Relaxed structures from a DFT study of interstitial H in BN (P63/mmc); at the measured lattice

They can include metastable forms, forms that only their symmetry keeps from distorting, and reference structures, such as a clean host or a free molecule. Many lattices were held, and may come from another functional. Learned potentials proposed many of the starting structures, and made any amorphous part.

A supercell with the defect (48 B, 1 H and 48 N atoms, charge -1), relaxed in r2SCAN:
97
Lattice="7.512 0 6.661 -7.512 0 6.661 0 -8.6741 -6.661" pbc="T T T"
B 0.012 -7.227 -5.199
H -0.011 -5.785 -3.158
B -0.012 -5.781 -1.952
B -3.756 -7.944 -1.664
B 3.731 -7.944 -1.664
B -1.246 -7.948 -1.572
B 1.22 -7.948 -1.572
N -2.513 -7.225 -1.628
N 2.489 -7.225 -1.629
B -2.506 -5.766 -1.582
B 2.481 -5.766 -1.583
B -1.273 -3.628 -1.577
B 1.248 -3.628 -1.577
N -0.012 -2.892 -1.628
N -0.012 -7.255 -1.52
N -1.29 -5.043 -1.525
N 1.266 -5.042 -1.527
N -6.251 -7.956 1.552
N -3.747 -7.959 1.648
N 3.769 -7.958 1.649
N 6.273 -7.955 1.554
B -4.998 -7.234 1.585
B 5.022 -7.234 1.586
N -5.001 -5.79 1.557
N 5.023 -5.79 1.557
B -3.747 -5.069 1.63
B 3.771 -5.069 1.629
N -3.746 -3.622 1.649
N 3.768 -3.622 1.648
N 0.011 -1.45 1.647
B -1.239 -0.725 1.627
B 1.262 -0.725 1.627
N -1.242 -7.959 1.681
N 1.264 -7.959 1.68
B -2.493 -7.235 1.665
B 0.011 -7.233 1.671
B 2.516 -7.235 1.665
N -2.496 -5.79 1.67
N 0.011 -5.79 1.692
N 2.518 -5.79 1.67
B -1.239 -5.068 1.669
B 1.263 -5.068 1.67
N -1.241 -3.62 1.681
N 1.263 -3.62 1.682
B -2.492 -2.898 1.668
B 0.012 -2.898 1.672
B 2.515 -2.899 1.669
N -2.492 -1.451 1.663
N 2.514 -1.451 1.665
N -0.011 -7.231 4.928
B -0.012 -5.785 4.935
N -1.262 -5.061 4.941
N 1.239 -5.061 4.939
B -1.267 -7.953 4.952
B 1.242 -7.954 4.952
N -2.517 -7.228 4.968
N 2.493 -7.228 4.968
B -2.517 -5.781 4.978
B 2.492 -5.781 4.978
N -3.757 -5.056 5.038
N 3.734 -5.056 5.039
B -3.765 -3.613 5.03
B -1.263 -3.616 4.97
B 1.239 -3.616 4.969
B 3.741 -3.613 5.03
N -2.511 -2.891 4.998
N -0.011 -2.896 4.98
N 2.488 -2.891 4.996
B -5.015 -1.444 5.01
B -2.511 -1.445 5.02
B -0.012 -1.448 5.037
B 2.487 -1.445 5.02
B 4.99 -1.444 5.01
N -3.763 -0.72 5.003
N 3.74 -0.719 5.003
N -5.01 -2.883 5.056
N 4.987 -2.883 5.056
N -1.264 -0.731 5.06
N 1.241 -0.732 5.062
N 0.011 -5.79 7.948
B -1.233 -5.071 8.125
B 1.257 -5.071 8.126
N -1.24 -3.625 8.216
N 1.262 -3.625 8.218
B 0.012 -2.901 8.247
B -2.49 -2.902 8.29
B 2.513 -2.902 8.29
N -2.493 -1.455 8.327
N 0.011 -1.455 8.31
N 2.515 -1.455 8.325
B -3.745 -0.73 8.324
B -1.24 -0.73 8.325
B 1.263 -0.73 8.325
B 3.768 -0.729 8.323
N -1.265 -0.723 11.638
N 1.242 -0.723 11.638
B -0.013 -1.457 11.651

A supercell with the defect (48 B, 1 H and 48 N atoms, charge -1), relaxed in HSE06:
97
Lattice="7.512 0 6.661 -7.512 0 6.661 0 -8.6741 -6.661" pbc="T T T"
B 0.011 -7.228 -5.188
H -0.012 -5.781 -3.157
B -0.012 -5.78 -1.953
B -3.755 -7.944 -1.662
B 3.732 -7.944 -1.661
B -1.245 -7.948 -1.577
B 1.221 -7.949 -1.577
N -2.512 -7.225 -1.628
N 2.489 -7.225 -1.63
B -2.506 -5.766 -1.584
B 2.482 -5.766 -1.587
B -1.273 -3.628 -1.58
B 1.249 -3.627 -1.582
N -0.011 -2.892 -1.629
N -0.011 -7.256 -1.529
N -1.29 -5.042 -1.531
N 1.268 -5.042 -1.535
N -6.252 -7.956 1.558
N -3.747 -7.959 1.646
N 3.768 -7.958 1.647
N 6.272 -7.956 1.559
B -4.999 -7.235 1.587
B 5.021 -7.234 1.589
N -5.001 -5.79 1.561
N 5.022 -5.79 1.561
B -3.748 -5.069 1.628
B 3.77 -5.069 1.628
N -3.746 -3.622 1.646
N 3.767 -3.622 1.646
N 0.01 -1.451 1.644
B -1.239 -0.726 1.625
B 1.262 -0.726 1.626
N -1.243 -7.959 1.675
N 1.263 -7.959 1.675
B -2.493 -7.235 1.661
B 0.011 -7.233 1.665
B 2.515 -7.235 1.661
N -2.496 -5.791 1.665
N 0.01 -5.79 1.685
N 2.517 -5.79 1.665
B -1.24 -5.068 1.663
B 1.262 -5.068 1.664
N -1.242 -3.62 1.675
N 1.262 -3.62 1.676
B -2.492 -2.899 1.662
B 0.011 -2.898 1.666
B 2.514 -2.899 1.664
N -2.492 -1.451 1.658
N 2.513 -1.451 1.661
N -0.011 -7.231 4.94
B -0.011 -5.785 4.947
N 1.24 -5.061 4.949
B -1.266 -7.954 4.96
B 1.243 -7.954 4.96
N -2.516 -7.228 4.975
N 2.494 -7.228 4.974
B -2.516 -5.781 4.985
B 2.493 -5.781 4.984
N -3.756 -5.056 5.038
N -1.261 -5.061 4.951
N 3.734 -5.056 5.04
B -3.765 -3.613 5.029
B -1.262 -3.616 4.976
B 1.24 -3.616 4.975
B 3.741 -3.613 5.03
N -2.51 -2.891 4.999
N -0.01 -2.896 4.984
N 2.489 -2.891 4.998
B -5.014 -1.444 5.01
B -2.511 -1.445 5.019
B -0.011 -1.448 5.034
B 2.488 -1.445 5.019
B 4.991 -1.444 5.011
N -3.762 -0.72 5.004
N 3.74 -0.719 5.004
N -5.009 -2.883 5.051
N 4.987 -2.882 5.054
N -1.263 -0.732 5.056
N 1.241 -0.732 5.057
N 0.011 -5.79 7.968
B -1.234 -5.071 8.136
B 1.257 -5.071 8.136
N -1.24 -3.625 8.22
N 1.261 -3.625 8.222
B 0.011 -2.901 8.25
B -2.49 -2.902 8.289
B 2.513 -2.902 8.289
N -2.494 -1.455 8.322
N 0.01 -1.455 8.307
N 2.514 -1.455 8.32
B -3.745 -0.73 8.32
B -1.241 -0.73 8.321
B 1.263 -0.73 8.32
B 3.768 -0.73 8.319
N -1.264 -0.723 11.642
N 1.242 -0.723 11.642
B -0.012 -1.457 11.654

A supercell with the defect (48 B, 1 H and 48 N atoms, charge -1), relaxed in PBEsol:
97
Lattice="7.512 0 6.661 -7.512 0 6.661 0 -8.6741 -6.661" pbc="T T T"
B 0.013 -7.227 -5.213
H -0.013 -5.785 -3.172
B -0.014 -5.782 -1.949
B -3.758 -7.945 -1.658
B 3.73 -7.945 -1.66
B -1.248 -7.948 -1.562
B 1.22 -7.948 -1.563
N -2.515 -7.227 -1.621
N 2.487 -7.226 -1.623
B -2.508 -5.768 -1.573
B 2.48 -5.768 -1.577
B -1.274 -3.629 -1.569
B 1.245 -3.628 -1.571
N -0.014 -2.893 -1.624
N -0.014 -7.252 -1.52
N -1.288 -5.046 -1.525
N 1.261 -5.045 -1.529
N -6.25 -7.955 1.54
N 6.275 -7.955 1.542
N -4.999 -5.789 1.545
N 5.024 -5.788 1.546
N -3.746 -7.958 1.644
N 3.771 -7.957 1.645
B -4.997 -7.234 1.574
B 5.024 -7.233 1.576
B -3.746 -5.068 1.621
B 3.773 -5.068 1.622
N -3.744 -3.621 1.643
N 3.77 -3.621 1.644
N 0.013 -1.45 1.641
B -1.237 -0.724 1.619
B 1.264 -0.725 1.619
N -1.241 -7.958 1.681
N 1.265 -7.958 1.68
B -2.491 -7.234 1.663
B 0.013 -7.233 1.671
B 2.518 -7.234 1.664
N -2.494 -5.789 1.667
N 0.013 -5.789 1.692
N 2.519 -5.789 1.668
B -1.238 -5.067 1.668
B 1.265 -5.067 1.67
N -1.24 -3.619 1.679
N 1.265 -3.619 1.681
B -2.49 -2.897 1.664
B 0.013 -2.897 1.67
B 2.517 -2.897 1.666
N -2.49 -1.45 1.659
N 2.515 -1.45 1.662
N -0.013 -7.232 4.926
B -0.013 -5.786 4.935
N -1.264 -5.062 4.942
N 1.238 -5.062 4.941
B -1.269 -7.954 4.951
B 1.241 -7.955 4.952
N -2.518 -7.229 4.969
N 2.492 -7.229 4.97
B -2.519 -5.782 4.982
B 2.491 -5.782 4.983
N -3.76 -5.057 5.047
N 3.734 -5.057 5.049
B -3.767 -3.614 5.04
B -1.265 -3.617 4.976
B 1.238 -3.616 4.975
B 3.74 -3.614 5.041
N -2.513 -2.892 5.007
N -0.013 -2.896 4.987
N 2.487 -2.892 5.005
B -5.017 -1.446 5.016
B -2.513 -1.446 5.031
B -0.014 -1.448 5.05
B 2.486 -1.446 5.03
B 4.989 -1.446 5.016
N -3.765 -0.721 5.011
N 3.739 -0.72 5.01
N -5.012 -2.885 5.066
N 4.986 -2.884 5.068
N -1.265 -0.731 5.074
N 1.239 -0.731 5.076
N 0.013 -5.789 7.939
B -1.232 -5.07 8.113
B 1.259 -5.07 8.113
N -1.238 -3.624 8.205
N 1.264 -3.624 8.206
B 0.013 -2.9 8.238
B -2.488 -2.901 8.283
B 2.515 -2.901 8.283
N -2.491 -1.454 8.324
N 0.012 -1.454 8.307
N 2.516 -1.454 8.322
B -3.743 -0.729 8.32
B -1.238 -0.729 8.324
B 1.265 -0.729 8.323
B 3.77 -0.729 8.319
N -1.266 -0.724 11.639
N 1.24 -0.724 11.639
B -0.014 -1.457 11.653

A supercell with the defect (48 B, 1 H and 48 N atoms, charge -1), relaxed in RPBE:
97
Lattice="7.512 0 6.661 -7.512 0 6.661 0 -8.6741 -6.661" pbc="T T T"
B 0.012 -7.227 -5.205
H -0.013 -5.782 -3.17
B -0.012 -5.781 -1.962
B -3.756 -7.945 -1.671
B 3.731 -7.944 -1.67
B -1.246 -7.948 -1.574
B 1.221 -7.948 -1.574
N -2.513 -7.226 -1.635
N 2.489 -7.225 -1.635
B -2.506 -5.767 -1.585
B 2.481 -5.767 -1.588
B -1.272 -3.629 -1.577
B 1.248 -3.628 -1.58
N -0.012 -2.892 -1.633
N -0.012 -7.252 -1.525
N -1.287 -5.045 -1.527
N 1.263 -5.044 -1.532
N -6.252 -7.955 1.553
N 6.273 -7.955 1.555
B -4.999 -7.234 1.587
B 5.022 -7.234 1.59
N -5.001 -5.79 1.559
N 5.023 -5.789 1.56
B -3.748 -5.068 1.636
B 3.772 -5.068 1.637
B -1.239 -0.725 1.634
B 1.262 -0.725 1.634
N -3.747 -7.958 1.656
N -1.242 -7.959 1.685
N 1.264 -7.959 1.685
N 3.769 -7.958 1.659
B -2.493 -7.235 1.671
B 0.011 -7.233 1.673
B 2.516 -7.235 1.673
N -2.496 -5.79 1.675
N 0.011 -5.789 1.691
N 2.518 -5.79 1.677
B -1.24 -5.068 1.672
B 1.263 -5.068 1.674
N -3.746 -3.622 1.661
N -1.241 -3.62 1.686
N 1.263 -3.62 1.688
N 3.768 -3.622 1.66
B -2.492 -2.898 1.678
B 0.011 -2.897 1.678
B 2.515 -2.898 1.679
N -2.492 -1.451 1.674
N 0.011 -1.45 1.654
N 2.513 -1.451 1.677
B -1.267 -7.954 4.942
B 1.242 -7.954 4.94
N -0.011 -7.231 4.913
B -0.012 -5.785 4.92
N -1.262 -5.061 4.926
N 1.24 -5.061 4.925
N -2.517 -7.229 4.959
N 2.494 -7.229 4.957
B -2.517 -5.782 4.969
B 2.493 -5.782 4.968
N -3.758 -5.057 5.034
N 3.735 -5.057 5.037
B -3.766 -3.613 5.027
B -1.263 -3.616 4.961
B 1.24 -3.616 4.96
B 3.742 -3.614 5.029
N -2.511 -2.892 4.993
N -0.011 -2.895 4.972
N 2.489 -2.891 4.992
B -5.015 -1.445 5.006
B -2.512 -1.445 5.017
B -0.012 -1.448 5.035
B 2.488 -1.445 5.019
B 4.991 -1.445 5.008
N -3.763 -0.72 4.999
N 3.74 -0.72 5.001
N -5.01 -2.884 5.055
N 4.988 -2.883 5.06
N -1.263 -0.731 5.06
N 1.241 -0.731 5.063
N 0.011 -5.79 7.934
B -1.233 -5.071 8.122
B 1.257 -5.071 8.123
N -1.24 -3.625 8.22
N 1.262 -3.625 8.223
B -2.489 -2.902 8.3
B 0.012 -2.901 8.253
B 2.513 -2.902 8.301
N -2.493 -1.455 8.339
N 0.011 -1.455 8.32
N 2.515 -1.455 8.337
B -3.745 -0.73 8.334
B -1.24 -0.73 8.334
B 1.263 -0.73 8.334
B 3.768 -0.729 8.334
B -0.013 -1.457 11.645
N -1.265 -0.724 11.631
N 1.242 -0.724 11.63
